Relaxed structures from a DFT study of Zn at the Σ5 (210)[001] symmetric tilt grain boundary in fcc Rh

They can include metastable forms and reference structures, such as a clean host or a free molecule. Learned potentials proposed many of the starting structures, and made any amorphous part.

A periodic cell (Rh149Zn), relaxed in r2SCAN with the first 25 atoms held:
150
Lattice="9.5015 -4.2492 0 0 8.4984 0 0 0 26.248" pbc="T T T"
Rh 6.651 -1.635 1.146
Rh 0.95 2.614 1.146
Rh 4.751 2.614 1.146
Rh 8.551 2.614 1.146
Rh 2.85 6.863 1.146
Rh 8.551 -3.368 1.787
Rh 2.85 0.881 1.787
Rh 6.651 0.881 1.787
Rh 0.95 5.13 1.787
Rh 4.751 5.13 1.787
Rh 8.551 -3.421 24.378
Rh 2.85 0.828 24.378
Rh 6.651 0.828 24.378
Rh 0.95 5.077 24.378
Rh 4.751 5.077 24.378
Rh 6.651 -1.704 25.025
Rh 0.95 2.545 25.025
Rh 4.751 2.545 25.025
Rh 8.551 2.545 25.025
Rh 2.85 6.794 25.025
Rh 0.95 0.021 26.214
Rh 4.751 0.021 26.214
Rh 8.551 0.021 26.214
Rh 2.85 4.27 26.214
Rh 6.651 4.27 26.214
Rh 4.751 -0.816 2.693
Rh 8.551 -0.816 2.692
Rh 2.851 3.434 2.693
Rh 6.651 3.433 2.694
Rh 0.95 7.683 2.694
Rh 6.651 -2.537 3.579
Rh 0.95 1.713 3.579
Rh 4.75 1.712 3.579
Rh 8.551 1.713 3.579
Rh 2.85 5.962 3.579
Rh 2.85 0.03 4.378
Rh 6.65 0.03 4.378
Rh 0.95 4.279 4.377
Rh 4.75 4.279 4.378
Rh 8.551 4.279 4.379
Rh 4.75 -1.674 5.247
Rh 8.551 -1.673 5.247
Rh 2.85 2.576 5.247
Rh 6.651 2.575 5.248
Rh 0.949 6.825 5.248
Rh 0.95 0.882 6.127
Rh 4.75 0.882 6.127
Rh 8.552 0.881 6.127
Rh 2.851 5.131 6.128
Rh 6.651 5.13 6.127
Rh 2.85 -0.807 6.913
Rh 6.651 -0.805 6.913
Rh 0.95 3.444 6.913
Rh 4.75 3.442 6.913
Rh 8.551 3.442 6.914
Rh 8.552 -2.503 7.795
Rh 2.851 1.746 7.795
Rh 6.651 1.746 7.797
Rh 0.951 5.995 7.797
Rh 4.751 5.995 7.795
Rh 0.949 0.043 8.666
Rh 4.75 0.044 8.665
Rh 8.552 0.044 8.666
Rh 2.852 4.294 8.666
Rh 6.652 4.292 8.666
Rh 6.65 -1.639 9.458
Rh 0.951 2.61 9.458
Rh 4.753 2.611 9.46
Rh 8.551 2.61 9.463
Rh 2.849 6.861 9.461
Rh 8.551 -3.361 10.349
Rh 2.844 0.886 10.351
Rh 6.649 0.882 10.352
Rh 0.951 5.131 10.352
Rh 4.757 5.135 10.35
Rh 4.742 -0.82 11.254
Rh 8.552 -0.812 11.259
Rh 2.859 3.429 11.253
Rh 6.654 3.434 11.261
Rh 0.947 7.683 11.261
Rh 6.663 -2.522 11.902
Rh 0.938 1.727 11.902
Rh 4.743 1.717 11.902
Rh 8.551 1.713 11.906
Rh 2.858 5.966 11.902
Rh 2.854 -0.015 13.085
Rh 6.617 -0.011 13.081
Rh 0.987 4.239 13.082
Rh 4.749 4.233 13.087
Rh 8.552 4.262 13.087
Rh 6.615 -2.619 14.274
Rh 0.985 1.63 14.275
Rh 4.751 1.64 14.275
Rh 8.552 1.649 14.269
Rh 2.849 5.889 14.275
Zn 8.551 -0.897 14.807
Rh 4.755 -0.88 14.91
Rh 2.848 3.369 14.912
Rh 6.65 3.369 14.9
Rh 0.953 7.618 14.902
Rh 8.551 -3.433 15.806
Rh 2.858 0.817 15.827
Rh 6.664 0.808 15.81
Rh 0.937 5.057 15.81
Rh 4.744 5.067 15.828
Rh 6.655 -1.707 16.702
Rh 0.945 2.543 16.702
Rh 4.754 2.541 16.706
Rh 8.551 2.53 16.699
Rh 2.848 6.79 16.706
Rh 0.95 -0.028 17.496
Rh 4.75 -0.031 17.503
Rh 8.551 -0.026 17.504
Rh 2.852 4.218 17.504
Rh 6.652 4.222 17.496
Rh 8.552 -2.568 18.364
Rh 2.852 1.679 18.377
Rh 6.653 1.673 18.371
Rh 0.948 5.922 18.371
Rh 4.749 5.928 18.377
Rh 6.653 -0.873 19.249
Rh 0.949 3.377 19.249
Rh 2.847 -0.875 19.255
Rh 4.754 3.375 19.255
Rh 8.551 3.374 19.251
Rh 0.949 0.815 20.033
Rh 4.749 0.814 20.03
Rh 2.853 5.063 20.03
Rh 6.652 5.064 20.033
Rh 8.552 0.819 20.052
Rh 4.751 -1.736 20.922
Rh 8.551 -1.736 20.917
Rh 2.851 2.514 20.922
Rh 6.648 2.514 20.921
Rh 0.953 6.763 20.922
Rh 2.851 -0.034 21.79
Rh 6.649 -0.034 21.792
Rh 0.952 4.215 21.792
Rh 4.75 4.216 21.79
Rh 8.551 4.217 21.788
Rh 6.651 -2.599 22.583
Rh 4.751 1.649 22.584
Rh 8.552 1.648 22.58
Rh 0.951 1.65 22.584
Rh 2.851 5.899 22.585
Rh 4.75 -0.873 23.475
Rh 8.552 -0.874 23.476
Rh 2.852 3.376 23.475
Rh 6.652 3.377 23.475
Rh 0.95 7.626 23.475

A periodic cell (Rh149Zn), relaxed in r2SCAN with the first 25 atoms held:
150
Lattice="9.5015 -4.2492 0 0 8.4984 0 0 0 26.248" pbc="T T T"
Rh 6.651 -1.635 1.146
Rh 0.95 2.614 1.146
Rh 4.751 2.614 1.146
Rh 8.551 2.614 1.146
Rh 2.85 6.863 1.146
Rh 8.551 -3.368 1.787
Rh 2.85 0.881 1.787
Rh 6.651 0.881 1.787
Rh 0.95 5.13 1.787
Rh 4.751 5.13 1.787
Rh 8.551 -3.421 24.378
Rh 2.85 0.828 24.378
Rh 6.651 0.828 24.378
Rh 0.95 5.077 24.378
Rh 4.751 5.077 24.378
Rh 6.651 -1.704 25.025
Rh 0.95 2.545 25.025
Rh 4.751 2.545 25.025
Rh 8.551 2.545 25.025
Rh 2.85 6.794 25.025
Rh 0.95 0.021 26.214
Rh 4.751 0.021 26.214
Rh 8.551 0.021 26.214
Rh 2.85 4.27 26.214
Rh 6.651 4.27 26.214
Rh 4.751 -0.818 2.693
Rh 8.552 -0.818 2.694
Rh 2.851 3.431 2.694
Rh 6.651 3.431 2.694
Rh 0.95 7.68 2.693
Rh 6.651 -2.54 3.579
Rh 0.95 1.709 3.579
Rh 4.751 1.709 3.579
Rh 8.551 1.709 3.579
Rh 2.85 5.958 3.579
Rh 2.85 0.025 4.378
Rh 6.651 0.025 4.378
Rh 0.95 4.274 4.38
Rh 4.75 4.274 4.38
Rh 8.551 4.274 4.378
Rh 4.75 -1.679 5.248
Rh 8.551 -1.68 5.248
Rh 2.85 2.569 5.248
Rh 6.65 2.569 5.248
Rh 0.95 6.819 5.248
Rh 0.95 0.874 6.128
Rh 4.751 0.874 6.128
Rh 8.552 0.875 6.128
Rh 2.851 5.124 6.128
Rh 6.651 5.124 6.128
Rh 2.85 -0.814 6.914
Rh 6.651 -0.815 6.913
Rh 0.951 3.433 6.916
Rh 4.75 3.434 6.917
Rh 8.551 3.434 6.913
Rh 8.552 -2.513 7.797
Rh 2.851 1.736 7.799
Rh 6.651 1.736 7.797
Rh 0.95 5.986 7.796
Rh 4.751 5.986 7.797
Rh 0.95 0.034 8.666
Rh 4.751 0.034 8.666
Rh 8.551 0.033 8.666
Rh 2.85 4.282 8.667
Rh 6.652 4.282 8.666
Rh 6.654 -1.651 9.46
Rh 0.95 2.599 9.463
Rh 4.751 2.6 9.463
Rh 8.549 2.598 9.46
Rh 2.85 6.848 9.46
Rh 8.552 -3.376 10.355
Rh 2.85 0.867 10.359
Rh 6.649 0.873 10.355
Rh 0.949 5.123 10.35
Rh 4.752 5.123 10.351
Rh 4.757 -0.83 11.257
Rh 8.558 -0.829 11.259
Rh 2.85 3.417 11.262
Rh 6.644 3.42 11.259
Rh 0.944 7.668 11.257
Rh 6.651 -2.54 11.9
Rh 0.959 1.697 11.909
Rh 4.742 1.697 11.908
Rh 8.552 1.709 11.9
Rh 2.85 5.944 11.896
Rh 2.852 -0.036 13.068
Rh 6.664 -0.005 13.085
Rh 0.949 4.237 13.089
Rh 4.754 4.236 13.089
Rh 8.54 4.244 13.084
Rh 6.657 -2.604 14.272
Rh 0.965 1.641 14.281
Rh 4.734 1.641 14.281
Rh 8.545 1.646 14.271
Rh 2.85 5.903 14.269
Rh 4.755 -0.867 14.898
Rh 8.552 -0.875 14.906
Rh 2.85 3.383 14.906
Rh 6.651 3.374 14.907
Rh 0.947 7.632 14.899
Rh 8.565 -3.423 15.813
Zn 2.85 0.796 15.815
Rh 6.637 0.826 15.813
Rh 0.947 5.077 15.813
Rh 4.753 5.077 15.813
Rh 6.654 -1.7 16.702
Rh 8.549 2.55 16.702
Rh 0.95 2.551 16.703
Rh 4.751 2.552 16.703
Rh 2.851 6.801 16.694
Rh 0.947 -0.018 17.505
Rh 4.754 -0.018 17.504
Rh 8.548 -0.011 17.5
Rh 2.85 4.22 17.498
Rh 6.655 4.239 17.5
Rh 8.55 -2.566 18.369
Rh 2.85 1.697 18.366
Rh 6.652 1.684 18.368
Rh 0.952 5.934 18.365
Rh 4.749 5.934 18.365
Rh 2.85 -0.86 19.241
Rh 6.65 -0.868 19.252
Rh 0.949 3.381 19.253
Rh 4.751 3.381 19.253
Rh 8.551 3.381 19.251
Rh 0.95 0.823 20.034
Rh 4.751 0.823 20.034
Rh 8.551 0.821 20.039
Rh 2.851 5.069 20.032
Rh 6.651 5.07 20.039
Rh 4.749 -1.731 20.916
Rh 8.547 -1.73 20.913
Rh 2.851 2.521 20.928
Rh 6.655 2.519 20.913
Rh 0.953 6.768 20.916
Rh 2.85 -0.028 21.785
Rh 6.651 -0.029 21.79
Rh 0.948 4.22 21.789
Rh 4.753 4.22 21.789
Rh 8.551 4.22 21.79
Rh 6.65 -2.596 22.585
Rh 0.948 1.652 22.586
Rh 4.754 1.652 22.585
Rh 8.553 1.653 22.585
Rh 2.851 5.904 22.584
Rh 4.751 -0.87 23.473
Rh 8.552 -0.871 23.473
Rh 2.851 3.375 23.466
Rh 6.652 3.378 23.473
Rh 0.95 7.628 23.473

A periodic cell (Rh150Zn), relaxed in r2SCAN with the first 25 atoms held:
151
Lattice="9.5015 -4.2492 0 0 8.4984 0 0 0 26.248" pbc="T T T"
Rh 6.651 -1.635 1.146
Rh 0.95 2.614 1.146
Rh 4.751 2.614 1.146
Rh 8.551 2.614 1.146
Rh 2.85 6.863 1.146
Rh 8.551 -3.368 1.787
Rh 2.85 0.881 1.787
Rh 6.651 0.881 1.787
Rh 0.95 5.13 1.787
Rh 4.751 5.13 1.787
Rh 8.551 -3.421 24.378
Rh 2.85 0.828 24.378
Rh 6.651 0.828 24.378
Rh 0.95 5.077 24.378
Rh 4.751 5.077 24.378
Rh 6.651 -1.704 25.025
Rh 0.95 2.545 25.025
Rh 4.751 2.545 25.025
Rh 8.551 2.545 25.025
Rh 2.85 6.794 25.025
Rh 0.95 0.021 26.214
Rh 4.751 0.021 26.214
Rh 8.551 0.021 26.214
Rh 2.85 4.27 26.214
Rh 6.651 4.27 26.214
Rh 4.75 -0.819 2.683
Rh 8.552 -0.819 2.684
Rh 2.852 3.431 2.683
Rh 6.651 3.433 2.683
Rh 0.95 7.683 2.682
Rh 6.649 -2.543 3.569
Rh 0.951 1.706 3.569
Rh 4.751 1.707 3.565
Rh 8.551 1.709 3.558
Rh 2.849 5.956 3.565
Rh 2.851 0.023 4.366
Rh 6.65 0.023 4.358
Rh 0.95 4.272 4.358
Rh 4.749 4.272 4.366
Rh 8.551 4.272 4.366
Rh 4.748 -1.683 5.23
Rh 8.55 -1.686 5.228
Rh 2.852 2.566 5.23
Rh 6.651 2.571 5.226
Rh 0.949 6.82 5.226
Rh 0.95 0.87 6.11
Rh 4.755 0.871 6.098
Rh 8.552 0.881 6.077
Rh 2.846 5.121 6.098
Rh 6.652 5.119 6.11
Rh 2.848 -0.817 6.894
Rh 6.651 -0.819 6.88
Rh 0.949 3.43 6.88
Rh 4.753 3.432 6.894
Rh 8.551 3.431 6.896
Rh 8.552 -2.521 7.778
Rh 2.855 1.73 7.765
Rh 6.653 1.739 7.763
Rh 0.948 5.988 7.763
Rh 4.747 5.979 7.765
Rh 0.945 0.029 8.649
Rh 4.759 0.026 8.62
Rh 8.551 0.048 8.564
Rh 2.843 4.275 8.62
Rh 6.656 4.278 8.65
Rh 6.641 -1.66 9.42
Rh 0.96 2.589 9.42
Rh 4.755 2.587 9.434
Rh 8.551 2.595 9.447
Rh 2.846 6.836 9.434
Rh 2.882 0.852 10.287
Rh 6.638 0.874 10.309
Rh 0.963 5.124 10.308
Rh 4.718 5.1 10.288
Rh 8.551 -3.386 10.361
Rh 8.552 -0.765 11.008
Rh 4.733 -0.835 11.216
Rh 2.868 3.414 11.216
Rh 6.643 3.401 11.236
Rh 0.958 7.65 11.235
Rh 6.526 -2.583 11.864
Rh 1.075 1.667 11.864
Rh 4.749 1.687 11.89
Rh 8.551 1.675 11.89
Rh 2.852 5.936 11.891
Zn 8.551 -1.876 13.07
Rh 2.865 -0.039 13.088
Rh 6.61 -0.004 13.083
Rh 8.554 4.093 13.106
Rh 0.993 4.245 13.082
Rh 4.738 4.209 13.089
Rh 6.553 -2.639 14.307
Rh 1.047 1.609 14.307
Rh 4.748 1.633 14.28
Rh 8.551 1.618 14.28
Rh 2.851 5.882 14.28
Rh 4.739 -0.884 14.944
Rh 2.863 3.365 14.944
Rh 6.644 3.352 14.935
Rh 0.959 7.601 14.935
Rh 8.552 -0.82 15.163
Rh 8.551 -3.439 15.816
Rh 2.879 0.802 15.871
Rh 6.639 0.825 15.856
Rh 0.962 5.074 15.857
Rh 4.721 5.051 15.87
Rh 6.64 -1.714 16.746
Rh 0.96 2.535 16.746
Rh 4.752 2.534 16.729
Rh 8.551 2.539 16.721
Rh 2.849 6.783 16.729
Rh 0.947 -0.027 17.519
Rh 4.757 -0.028 17.542
Rh 2.845 4.221 17.542
Rh 6.654 4.222 17.519
Rh 8.551 -0.006 17.604
Rh 8.551 -2.576 18.392
Rh 2.854 1.675 18.401
Rh 6.652 1.684 18.403
Rh 0.949 5.933 18.404
Rh 4.747 5.924 18.401
Rh 2.849 -0.875 19.271
Rh 6.651 -0.876 19.285
Rh 0.95 3.373 19.284
Rh 4.751 3.374 19.271
Rh 8.551 3.374 19.269
Rh 0.95 0.812 20.054
Rh 4.755 0.812 20.065
Rh 8.552 0.822 20.087
Rh 2.847 5.062 20.064
Rh 6.652 5.061 20.054
Rh 4.749 -1.74 20.938
Rh 8.552 -1.741 20.941
Rh 2.853 2.509 20.937
Rh 6.652 2.514 20.941
Rh 0.95 6.764 20.942
Rh 2.851 -0.036 21.801
Rh 6.651 -0.036 21.809
Rh 0.95 4.213 21.809
Rh 4.749 4.214 21.801
Rh 8.551 4.214 21.801
Rh 6.65 -2.602 22.595
Rh 0.952 1.647 22.595
Rh 4.752 1.648 22.598
Rh 8.552 1.651 22.605
Rh 2.85 5.897 22.598
Rh 4.75 -0.873 23.485
Rh 8.552 -0.874 23.484
Rh 2.852 3.376 23.485
Rh 6.651 3.378 23.485
Rh 0.951 7.628 23.486

A slab (Rh149Zn, net moment 7.5 μB), relaxed in r2SCAN with the first 25 atoms held:
150
Lattice="9.5015 -4.2492 0 0 8.4984 0 0 0 37.74" pbc="T T F"
Rh 8.548 -3.457 17.471
Rh 2.847 0.792 17.471
Rh 6.647 0.792 17.471
Rh 0.946 5.041 17.471
Rh 4.747 5.041 17.471
Rh 6.647 -1.758 18.122
Rh 0.947 2.491 18.122
Rh 4.747 2.491 18.122
Rh 8.548 2.491 18.122
Rh 2.847 6.74 18.122
Rh 0.947 0.028 19.313
Rh 4.747 0.028 19.313
Rh 8.548 0.028 19.313
Rh 2.847 4.278 19.313
Rh 6.647 4.278 19.313
Rh 6.647 -1.56 20.485
Rh 0.947 2.688 20.485
Rh 4.747 2.688 20.485
Rh 8.548 2.688 20.485
Rh 2.847 6.938 20.485
Rh 8.548 -3.306 21.118
Rh 2.847 0.943 21.118
Rh 6.647 0.943 21.118
Rh 0.946 5.192 21.118
Rh 4.747 5.192 21.118
Rh 2.845 -0.075 6.494
Rh 6.646 -0.075 6.494
Rh 0.945 4.174 6.494
Rh 4.746 4.174 6.494
Rh 8.546 4.174 6.494
Rh 6.646 -2.635 7.256
Rh 0.945 1.614 7.256
Rh 4.745 1.614 7.256
Rh 8.546 1.614 7.256
Rh 2.845 5.863 7.256
Rh 4.745 -0.954 8.012
Rh 8.545 -0.954 8.012
Rh 2.844 3.295 8.012
Rh 6.645 3.295 8.012
Rh 0.944 7.544 8.012
Rh 8.546 -3.464 8.923
Rh 2.845 0.785 8.923
Rh 6.646 0.785 8.923
Rh 0.945 5.035 8.923
Rh 4.745 5.035 8.923
Rh 6.646 -1.754 9.776
Rh 0.945 2.495 9.776
Rh 4.746 2.495 9.776
Rh 8.546 2.495 9.776
Rh 2.845 6.744 9.776
Rh 0.945 -0.071 10.595
Rh 4.746 -0.071 10.595
Rh 8.547 -0.071 10.595
Rh 2.846 4.179 10.595
Rh 6.646 4.179 10.595
Rh 8.546 -2.623 11.459
Rh 2.845 1.626 11.459
Rh 6.646 1.626 11.459
Rh 0.945 5.875 11.459
Rh 4.746 5.875 11.459
Rh 2.846 -0.931 12.316
Rh 6.647 -0.931 12.316
Rh 0.946 3.318 12.317
Rh 4.747 3.318 12.316
Rh 8.547 3.318 12.316
Rh 0.946 0.76 13.127
Rh 4.746 0.76 13.127
Rh 8.547 0.76 13.127
Rh 2.846 5.01 13.127
Rh 6.646 5.01 13.127
Rh 4.747 -1.781 14.018
Rh 8.547 -1.781 14.018
Rh 2.846 2.468 14.018
Rh 6.647 2.468 14.018
Rh 0.946 6.717 14.018
Rh 2.847 -0.083 14.872
Rh 6.648 -0.082 14.872
Rh 0.947 4.167 14.872
Rh 4.748 4.167 14.872
Rh 8.548 4.167 14.872
Rh 6.647 -2.648 15.67
Rh 0.946 1.601 15.671
Rh 4.746 1.601 15.67
Rh 8.547 1.601 15.671
Rh 2.846 5.851 15.671
Rh 4.747 -0.912 16.567
Rh 8.548 -0.912 16.567
Rh 2.847 3.337 16.567
Rh 6.648 3.337 16.567
Rh 0.947 7.586 16.567
Rh 4.747 -0.756 22.037
Rh 8.549 -0.756 22.037
Rh 2.846 3.494 22.037
Rh 6.648 3.493 22.037
Rh 0.947 7.741 22.036
Rh 6.647 -2.473 22.909
Rh 0.946 1.774 22.906
Rh 4.748 1.776 22.909
Rh 8.549 1.775 22.911
Rh 2.846 6.025 22.91
Rh 2.848 0.091 23.712
Rh 6.649 0.09 23.71
Rh 0.947 4.336 23.724
Rh 4.747 4.34 23.711
Rh 8.547 4.341 23.712
Rh 4.747 -1.616 24.592
Rh 8.544 -1.618 24.593
Rh 2.85 2.632 24.593
Rh 6.646 2.633 24.592
Rh 0.946 6.884 24.595
Rh 4.748 0.938 25.449
Rh 6.647 5.188 25.449
Rh 0.947 0.94 25.453
Rh 8.544 0.939 25.455
Rh 2.851 5.188 25.455
Rh 2.845 -0.748 26.27
Rh 6.645 -0.749 26.278
Rh 0.946 3.503 26.254
Rh 4.747 3.5 26.279
Rh 8.548 3.501 26.27
Rh 8.55 -2.447 27.145
Rh 2.844 1.802 27.145
Rh 6.647 1.806 27.135
Rh 0.946 6.051 27.144
Rh 4.747 6.055 27.134
Rh 0.946 0.123 27.985
Rh 4.748 0.111 27.966
Rh 8.548 0.107 27.98
Rh 2.844 4.357 27.98
Rh 6.645 4.361 27.966
Rh 6.645 -1.601 28.817
Rh 4.747 2.648 28.817
Rh 0.946 2.675 28.801
Rh 8.546 2.661 28.813
Rh 2.847 6.91 28.813
Rh 8.551 -3.329 29.734
Rh 2.841 0.921 29.733
Rh 6.642 0.922 29.711
Rh 0.945 5.155 29.729
Rh 4.75 5.172 29.711
Rh 4.749 -0.768 30.491
Rh 8.53 -0.76 30.492
Rh 2.863 3.49 30.492
Rh 6.643 3.481 30.49
Rh 0.945 7.707 30.463
Rh 6.641 -2.47 31.24
Zn 0.946 1.773 31.234
Rh 4.752 1.779 31.24
Rh 8.534 1.792 31.246
Rh 2.86 6.042 31.245

A slab (Rh150Zn, net moment 6 μB), relaxed in r2SCAN with the first 25 atoms held:
151
Lattice="9.5015 -4.2492 0 0 8.4984 0 0 0 37.74" pbc="T T F"
Rh 8.548 -3.457 17.471
Rh 2.847 0.792 17.471
Rh 6.647 0.792 17.471
Rh 0.946 5.041 17.471
Rh 4.747 5.041 17.471
Rh 6.647 -1.758 18.122
Rh 0.947 2.491 18.122
Rh 4.747 2.491 18.122
Rh 8.548 2.491 18.122
Rh 2.847 6.74 18.122
Rh 0.947 0.028 19.313
Rh 4.747 0.028 19.313
Rh 8.548 0.028 19.313
Rh 2.847 4.278 19.313
Rh 6.647 4.278 19.313
Rh 6.647 -1.56 20.485
Rh 0.947 2.688 20.485
Rh 4.747 2.688 20.485
Rh 8.548 2.688 20.485
Rh 2.847 6.938 20.485
Rh 8.548 -3.306 21.118
Rh 2.847 0.943 21.118
Rh 6.647 0.943 21.118
Rh 0.946 5.192 21.118
Rh 4.747 5.192 21.118
Rh 2.845 -0.076 6.494
Rh 6.646 -0.075 6.494
Rh 0.945 4.174 6.494
Rh 4.746 4.174 6.494
Rh 8.546 4.174 6.494
Rh 6.646 -2.635 7.256
Rh 0.945 1.614 7.256
Rh 4.745 1.614 7.256
Rh 8.546 1.614 7.256
Rh 2.845 5.863 7.256
Rh 4.745 -0.954 8.012
Rh 8.545 -0.954 8.012
Rh 2.845 3.295 8.012
Rh 6.645 3.295 8.012
Rh 0.944 7.545 8.012
Rh 8.546 -3.464 8.923
Rh 2.845 0.785 8.923
Rh 6.646 0.785 8.923
Rh 0.945 5.035 8.923
Rh 4.745 5.035 8.923
Rh 6.646 -1.754 9.776
Rh 0.945 2.495 9.776
Rh 4.745 2.495 9.775
Rh 8.546 2.495 9.776
Rh 2.845 6.744 9.775
Rh 0.946 -0.071 10.595
Rh 4.746 -0.071 10.595
Rh 8.547 -0.071 10.595
Rh 2.846 4.179 10.595
Rh 6.646 4.179 10.595
Rh 8.546 -2.623 11.459
Rh 2.846 1.626 11.459
Rh 6.646 1.626 11.459
Rh 0.945 5.875 11.459
Rh 4.746 5.875 11.459
Rh 2.846 -0.931 12.316
Rh 6.647 -0.931 12.316
Rh 0.946 3.318 12.316
Rh 4.747 3.318 12.316
Rh 8.547 3.318 12.316
Rh 0.946 0.76 13.127
Rh 4.746 0.76 13.127
Rh 8.547 0.76 13.127
Rh 2.846 5.01 13.127
Rh 6.646 5.01 13.127
Rh 4.747 -1.781 14.018
Rh 8.547 -1.781 14.018
Rh 2.846 2.468 14.018
Rh 6.647 2.468 14.018
Rh 0.946 6.718 14.018
Rh 2.847 -0.082 14.872
Rh 6.648 -0.082 14.872
Rh 0.947 4.167 14.872
Rh 4.748 4.167 14.872
Rh 8.548 4.167 14.872
Rh 6.647 -2.648 15.671
Rh 0.946 1.601 15.671
Rh 4.747 1.601 15.671
Rh 8.547 1.601 15.671
Rh 2.846 5.851 15.67
Rh 4.747 -0.912 16.567
Rh 8.548 -0.913 16.567
Rh 2.847 3.337 16.567
Rh 6.648 3.337 16.567
Rh 0.947 7.586 16.567
Rh 4.748 -0.758 22.038
Rh 8.549 -0.757 22.037
Rh 2.847 3.495 22.032
Rh 6.647 3.493 22.037
Rh 0.947 7.741 22.038
Rh 6.647 -2.475 22.91
Rh 0.947 1.774 22.91
Rh 4.747 1.774 22.91
Rh 8.548 1.775 22.91
Rh 2.847 6.025 22.908
Rh 2.847 0.089 23.713
Rh 6.649 0.089 23.712
Rh 0.949 4.338 23.715
Rh 4.745 4.338 23.715
Rh 8.547 4.338 23.712
Rh 4.747 -1.618 24.596
Rh 8.548 -1.618 24.594
Rh 2.846 2.633 24.59
Rh 6.647 2.631 24.593
Rh 0.945 6.88 24.596
Rh 0.947 0.936 25.447
Rh 4.748 0.936 25.447
Rh 8.546 0.936 25.456
Rh 2.847 5.188 25.453
Rh 6.649 5.186 25.456
Rh 2.846 -0.756 26.276
Rh 6.651 -0.755 26.273
Rh 0.946 3.501 26.267
Rh 4.746 3.501 26.267
Rh 8.543 3.494 26.272
Rh 8.553 -2.448 27.141
Rh 2.846 1.807 27.125
Rh 6.641 1.801 27.141
Rh 0.944 6.053 27.145
Rh 4.748 6.053 27.145
Rh 0.942 0.11 27.972
Rh 4.749 0.111 27.972
Rh 8.545 0.114 27.98
Rh 2.846 4.362 27.984
Rh 6.648 4.363 27.98
Rh 6.65 -1.595 28.817
Rh 0.94 2.659 28.813
Rh 4.752 2.659 28.813
Rh 8.543 2.655 28.817
Rh 2.846 6.897 28.823
Rh 2.845 0.955 29.639
Rh 8.559 -3.324 29.736
Rh 6.633 0.926 29.736
Rh 0.941 5.17 29.736
Rh 4.748 5.171 29.736
Rh 4.77 -0.772 30.505
Rh 8.549 -0.766 30.491
Rh 2.846 3.493 30.481
Rh 6.644 3.484 30.492
Rh 0.921 7.726 30.505
Rh 6.661 -2.47 31.253
Rh 0.981 1.785 31.275
Rh 4.71 1.785 31.275
Rh 8.532 1.78 31.253
Rh 2.845 6.029 31.268
Zn 2.846 0.034 32.041
